Relaxed structures from a DFT study of Bi on Si's site in SiO2 (P3221)

They can include metastable forms and reference structures, such as a clean host or a free molecule. Learned potentials proposed many of the starting structures, and made any amorphous part.

A periodic cell (BiO96Si47, charge +1), relaxed in r2SCAN:
144
Lattice="-12.2978 4.2601 0 -2.4596 -12.7802 0 7.3787 4.2601 10.8319" pbc="T T T"
Si -8.446 -6.273 0.023
Bi -13.415 -6.18 0.007
Si -11.006 -2.036 0.012
Si -1.17 -2.004 0.003
Si -8.546 2.267 0.01
O -4.558 -10.304 0.621
O -6.982 -6 0.626
O -2.165 -6.016 0.586
O -11.58 -5.824 0.627
O -4.629 -1.774 0.639
O -12.003 2.501 0.634
O -7.082 2.517 0.632
O -9.559 -1.771 0.667
O -4.57 -6.755 1.195
O -12.021 -2.551 1.161
O -7.084 -2.506 1.151
O -2.172 -2.487 1.177
O -9.543 1.756 1.171
O -4.594 1.818 1.157
O -9.352 -6.821 1.268
O -2.194 -11.204 1.482
Si -6.036 -6.524 1.831
Si -1.19 -6.542 1.77
Si -8.529 -2.256 1.815
Si -3.645 -2.29 1.812
Si -11.012 1.985 1.802
Si -6.066 2.019 1.791
Si -3.74 -10.797 1.919
Si -10.795 -6.538 1.908
O -1.719 -7.964 2.364
O -11.593 -7.857 2.356
O -6.575 -7.915 2.443
O -4.144 -3.688 2.449
O 0.752 -3.656 2.437
O -6.572 0.626 2.424
O -9.033 -3.646 2.466
O -1.852 0.613 2.495
O 1.348 -1.136 2.95
O -3.647 -9.636 3.024
O -6.005 -5.428 3.016
O -1.114 -5.444 2.955
O -3.631 -1.205 3.016
O -8.443 -1.135 2.976
O -6.018 3.135 2.958
O -10.794 -5.476 3.109
Si -7.529 -8.515 3.605
Si -2.633 -8.509 3.596
Si -5.074 -4.268 3.64
Si -0.181 -4.288 3.598
Si -7.499 0.015 3.602
Si -10.025 4.283 3.571
Si -9.902 -4.248 3.681
Si -2.73 -0.052 3.68
O -8.468 -7.357 4.227
O -3.504 -7.304 4.193
O -1.111 -3.14 4.249
O -8.433 1.165 4.242
O 1.35 1.159 4.238
O -10.876 -3.126 4.294
O -6.006 -3.108 4.264
O -3.656 1.09 4.333
O -1.691 -9.129 4.75
O -9.042 3.687 4.697
O -4.159 -4.863 4.836
O 0.76 -4.895 4.762
O -8.94 -4.828 4.837
O -6.553 -0.594 4.764
O -1.726 -0.644 4.793
O -4.148 3.635 4.777
Si -8.503 -6.267 5.423
Si -3.596 -6.257 5.419
Si 1.309 -6.25 5.438
Si -6.059 -1.98 5.419
Si -1.15 -2.017 5.411
Si -8.519 2.318 5.369
Si 1.288 2.27 5.413
Si -3.653 2.256 5.453
O 0.319 -1.748 6.019
O 2.75 2.504 6.048
O -7.062 2.628 5.992
O -7.032 -6.107 6.054
O -2.15 -6.003 6.079
O -4.6 -1.775 6.087
O -9.546 -1.699 6.104
O -2.181 2.467 6.073
O -4.579 -6.889 6.541
O 0.309 -6.771 6.592
O -2.116 -2.513 6.61
O -7.076 -2.445 6.589
O 2.788 -2.429 6.554
O -4.648 1.802 6.642
O 0.285 1.767 6.575
O -7.076 6.027 6.565
Si -6.037 -6.669 7.185
Si -1.146 -6.519 7.237
Si -3.583 -2.296 7.227
Si -8.534 -2.243 7.237
Si 1.32 -2.222 7.197
Si -1.169 1.986 7.24
Si 3.762 2.005 7.207
Si -6.134 2.073 7.187
O -6.768 0.679 7.716
O -4.073 -3.719 7.828
O 0.81 -3.616 7.834
O -4.15 4.759 7.842
O -1.684 -7.899 7.871
O -9.042 -3.634 7.865
O -1.677 0.592 7.887
O 3.246 0.624 7.859
O -5.922 -5.568 8.366
O -1.049 -5.399 8.4
O -3.542 -1.212 8.439
O 1.362 -1.112 8.374
O -6.096 3.107 8.425
O -1.098 3.114 8.399
O 3.832 3.125 8.371
O 3.838 -5.424 8.465
Si -5.026 -4.381 8.937
Si 4.611 -4.096 8.924
Si 2.31 -8.522 9.019
Si -0.101 -4.248 9.011
Si 2.281 0.047 9.02
Si -5.102 4.223 9.04
Si -0.17 4.273 9.032
Si -2.593 -0.043 9.057
O -6.153 -3.247 9.373
O 3.673 -2.966 9.566
O 1.335 1.209 9.615
O -1.108 5.442 9.646
O 1.38 -7.373 9.664
O -1.042 -3.126 9.688
O -3.548 1.089 9.694
O -6.002 5.403 9.666
O 0.87 -4.851 10.157
O -4.181 -4.844 10.23
O -1.659 -0.651 10.231
O 3.18 -0.523 10.245
O -6.673 -0.171 10.198
O -4.17 3.597 10.199
O 5.703 3.645 10.188
O 0.752 3.685 10.223
Si 1.333 -6.245 10.813
Si 3.722 -1.923 10.824
Si 1.286 2.284 10.824

A periodic cell (BiO96Si47, net moment 1 μB), relaxed in r2SCAN:
144
Lattice="-12.2978 4.2601 0 -2.4596 -12.7802 0 7.3787 4.2601 10.8319" pbc="T T T"
Si -8.434 -6.274 0.018
Si -1.195 -1.993 0.025
Bi -13.535 -5.992 0.1
O -11.549 -5.862 0.541
O -6.959 -5.995 0.605
O -2.165 -5.996 0.58
O -12.015 2.475 0.625
O -7.086 2.517 0.614
O -4.553 -10.301 0.659
O -4.641 -1.771 0.657
O -9.594 -1.728 0.683
O -12.035 -2.583 1.138
O -7.11 -2.473 1.143
O -4.601 1.839 1.141
O -4.558 -6.746 1.196
O -2.186 -2.456 1.22
O -9.544 1.766 1.163
O -9.316 -6.828 1.269
O -2.278 -11.41 1.551
Si -10.804 -6.517 1.819
Si -6.031 -6.529 1.815
Si -1.197 -6.546 1.753
Si -3.671 -2.303 1.836
Si -8.552 -2.221 1.815
Si -11.012 1.995 1.792
Si -6.072 2.032 1.773
Si -3.751 -10.874 1.955
O -1.772 -7.954 2.343
O -11.586 -7.84 2.317
O -6.574 -7.924 2.414
O -4.161 -3.724 2.427
O 0.773 -3.653 2.437
O -6.565 0.635 2.41
O -9.035 -3.618 2.458
O -2.039 0.615 2.517
O -1.089 -5.455 2.943
O 1.334 -1.121 2.931
O -6.025 3.143 2.945
O -3.645 -9.678 3.046
O -6.018 -5.449 3.018
O -8.456 -1.098 2.975
O -10.791 -5.474 3.057
O -3.707 -1.266 3.081
Si -10.041 4.327 3.509
Si -7.518 -8.519 3.588
Si -2.659 -8.522 3.592
Si -5.083 -4.289 3.635
Si -0.161 -4.296 3.589
Si -7.486 0.034 3.597
Si -9.91 -4.26 3.651
Si -2.818 -0.09 3.729
O -8.429 -7.36 4.24
O -3.535 -7.332 4.22
O -1.1 -3.155 4.235
O 1.345 1.193 4.21
O -10.874 -3.137 4.286
O -6.004 -3.122 4.254
O -8.387 1.202 4.25
O -3.743 1.017 4.436
O -9.068 3.733 4.643
O -1.672 -9.097 4.736
O -6.534 -0.604 4.734
O -4.112 3.614 4.729
O -4.161 -4.879 4.826
O 0.779 -4.904 4.754
O -8.941 -4.834 4.807
O -1.753 -0.671 4.791
Si -8.508 2.398 5.33
Si -8.489 -6.256 5.419
Si -3.614 -6.268 5.436
Si 1.323 -6.262 5.43
Si -6.046 -1.985 5.406
Si -1.161 -2.039 5.404
Si 1.3 2.295 5.388
Si -3.671 2.253 5.472
O -7.052 2.821 5.906
O 0.304 -1.748 6.01
O 2.76 2.523 6.032
O -7.031 -6.068 6.07
O -2.158 -6.009 6.077
O -4.587 -1.781 6.069
O -9.54 -1.712 6.108
O -2.19 2.446 6.076
O 2.798 -2.345 6.517
O -4.598 -6.862 6.575
O 0.308 -6.78 6.572
O -2.123 -2.566 6.587
O -7.069 -2.442 6.568
O 0.297 1.797 6.552
O -7.07 6.047 6.56
O -4.684 1.902 6.675
Si -6.199 2.19 7.121
Si -6.052 -6.606 7.233
Si -1.137 -6.507 7.228
Si -3.582 -2.309 7.225
Si -8.509 -2.221 7.248
Si 1.333 -2.192 7.175
Si -1.153 1.99 7.231
Si 3.768 2.035 7.198
O -6.979 0.826 7.475
O -4.089 -3.713 7.834
O 0.856 -3.595 7.823
O -1.676 -7.879 7.877
O -9.016 -3.611 7.886
O -1.619 0.593 7.889
O 3.248 0.66 7.862
O -4.189 4.817 7.874
O 1.36 -1.08 8.35
O -5.949 -5.503 8.397
O -1.009 -5.378 8.375
O 3.872 -5.379 8.444
O -3.485 -1.188 8.388
O -1.087 3.127 8.382
O -6.164 3.159 8.411
O 3.837 3.164 8.351
Si -7.625 0.235 8.824
Si 2.32 -8.496 9.024
Si -5.074 -4.284 8.987
Si -0.062 -4.23 8.997
Si -2.559 -0.042 9.047
Si 2.285 0.061 9.015
Si -5.149 4.246 9.048
Si -0.169 4.287 9.028
O -6.09 -3.131 9.449
O 3.68 -2.997 9.579
O 1.34 1.215 9.626
O -1.118 5.437 9.647
O 1.39 -7.346 9.663
O -1.011 -3.112 9.667
O -3.487 1.119 9.667
O -6.062 5.405 9.696
O -6.344 -0.005 9.784
O -4.172 -4.837 10.217
O 0.899 -4.832 10.152
O -1.629 -0.645 10.225
O 3.184 -0.533 10.225
O -4.224 3.585 10.193
O 5.676 3.649 10.206
O 0.762 3.696 10.212
Si 1.356 -6.223 10.823
Si 3.728 -1.936 10.806
Si -3.643 2.222 10.829
Si 1.279 2.297 10.826
Si -1.178 6.547 10.825

A periodic cell (BiO96Si47, charge -1), relaxed in r2SCAN:
144
Lattice="-12.2978 4.2601 0 -2.4596 -12.7802 0 7.3787 4.2601 10.8319" pbc="T T T"
Si -6.097 -1.964 0.018
Si -6.045 -10.588 0.053
Si -8.399 -6.352 0.119
O -11.317 -6.707 0.408
O -2.147 -6.102 0.406
O -6.863 -6.07 0.551
O -4.632 -1.744 0.649
O -11.971 2.53 0.648
O -7.141 2.557 0.611
O -9.536 -1.742 0.669
O -4.65 -10.487 0.805
O -12.027 -2.477 1.111
O -2.147 -2.45 1.114
O -9.537 1.678 1.149
O -4.706 1.69 1.099
O -4.49 -6.802 1.153
O -7.085 -2.516 1.175
O -2.008 -10.975 1.396
O -9.057 -6.837 1.521
Si -1.225 -6.493 1.68
Si -10.663 -6.811 1.826
Si -5.951 -6.555 1.799
Si -8.542 -2.277 1.827
Si -3.592 -2.23 1.786
Si -10.972 2.004 1.801
Si -6.132 2.018 1.755
Si -3.508 -10.813 1.903
O -1.719 -7.861 2.385
O -9.101 -3.656 2.438
O -4.08 -3.616 2.446
O 0.755 -3.629 2.43
O -6.699 0.659 2.408
O -6.476 -7.912 2.5
O -1.523 0.586 2.622
O -8.735 4.683 2.653
O -10.935 -5.523 2.805
O -1.223 -5.312 2.783
O -5.913 -5.405 2.941
O -5.956 3.121 2.92
O -3.601 -9.619 3.02
O -8.458 -1.177 3.001
O 1.454 -1.15 2.966
O -3.511 -1.118 2.95
Si -10.08 -4.364 3.516
Si -0.231 -4.274 3.528
Si -7.477 -8.544 3.605
Si -2.608 -8.498 3.592
Si -5.014 -4.242 3.603
Si -7.541 0 3.611
Si -2.576 -0.015 3.668
Si -9.897 4.217 3.661
O -11.144 -3.298 4.112
O -5.968 -3.109 4.245
O -1.111 -3.13 4.243
O 1.467 1.15 4.216
O -8.439 -7.428 4.254
O -3.483 -7.332 4.281
O -8.507 1.095 4.298
O -3.556 1.11 4.28
O 0.652 -5.03 4.644
O -1.626 -9.129 4.718
O -9.157 -4.947 4.713
O -6.514 -0.585 4.716
O -4.076 -4.835 4.778
O -4.152 3.586 4.812
O -1.744 -0.669 4.889
O -9.131 3.585 4.935
Si 1.199 -6.416 5.255
Si -8.551 -6.284 5.379
Si -3.586 -6.219 5.445
Si -6.043 -1.974 5.4
Si 1.333 2.263 5.373
Si -1.168 -2.059 5.454
Si -8.575 2.188 5.487
Si -3.648 2.2 5.465
O -9.569 -2.008 5.712
O -7.092 -5.984 5.996
O -2.144 -5.99 6.13
O -4.6 -1.781 6.096
O 0.295 -1.809 6.076
O -7.107 2.405 6.105
O -2.204 2.415 6.149
O 2.769 2.506 6.066
O 0.302 -6.825 6.536
O -7.116 -2.405 6.52
O 0.297 1.754 6.512
O -4.635 -6.712 6.566
O -2.144 -2.607 6.613
O 2.72 -2.58 6.635
O -4.659 1.672 6.616
O -7.066 5.985 6.564
Si -8.632 -2.178 7.019
Si -1.122 -6.555 7.248
Si -6.105 -6.468 7.187
Si 3.787 2.012 7.219
Si -3.6 -2.328 7.253
Si 1.283 -2.251 7.279
Si -6.107 1.939 7.283
Si -1.124 1.942 7.251
O 3.247 -7.756 7.846
O 3.464 -5.069 7.838
O -4.149 4.906 7.804
O -1.662 -7.947 7.859
O -4.114 -3.714 7.871
O 3.265 0.657 7.918
O 0.736 -3.597 7.96
O -6.65 0.613 8.023
O -1.554 0.551 7.956
O -6.101 -5.35 8.335
O 3.9 3.166 8.336
O -3.472 -1.188 8.402
O 1.35 -1.059 8.369
O -6.004 3.134 8.364
O -1.046 3.071 8.406
O -0.984 -5.493 8.454
Si 4.305 -4.127 8.855
Si 2.366 -8.465 8.989
Si -5.174 -4.194 9.021
Si -5.042 4.262 8.984
Si -0.151 4.254 9.034
Si -0.109 -4.316 9.125
Si -2.505 -0.099 9.095
Si 2.274 0.072 9.052
O 3.527 -2.764 9.327
O -6.085 -2.977 9.478
O 1.319 1.243 9.624
O -1.102 5.408 9.621
O 1.386 -7.392 9.673
O -3.463 1.044 9.731
O -5.952 5.391 9.681
O -1.095 -3.25 9.823
O -4.066 3.598 10.091
O 5.777 3.66 10.116
O -4.319 -4.944 10.177
O 0.896 -4.903 10.249
O 4.579 -4.908 10.18
O -1.612 -0.737 10.284
O 3.139 -0.47 10.313
O 0.753 3.697 10.255
Si 3.698 -1.94 10.714
Bi -5.795 -1.382 10.813
Si -3.585 2.243 10.811
Si 6.267 2.292 10.801
Si -1.218 6.519 10.796
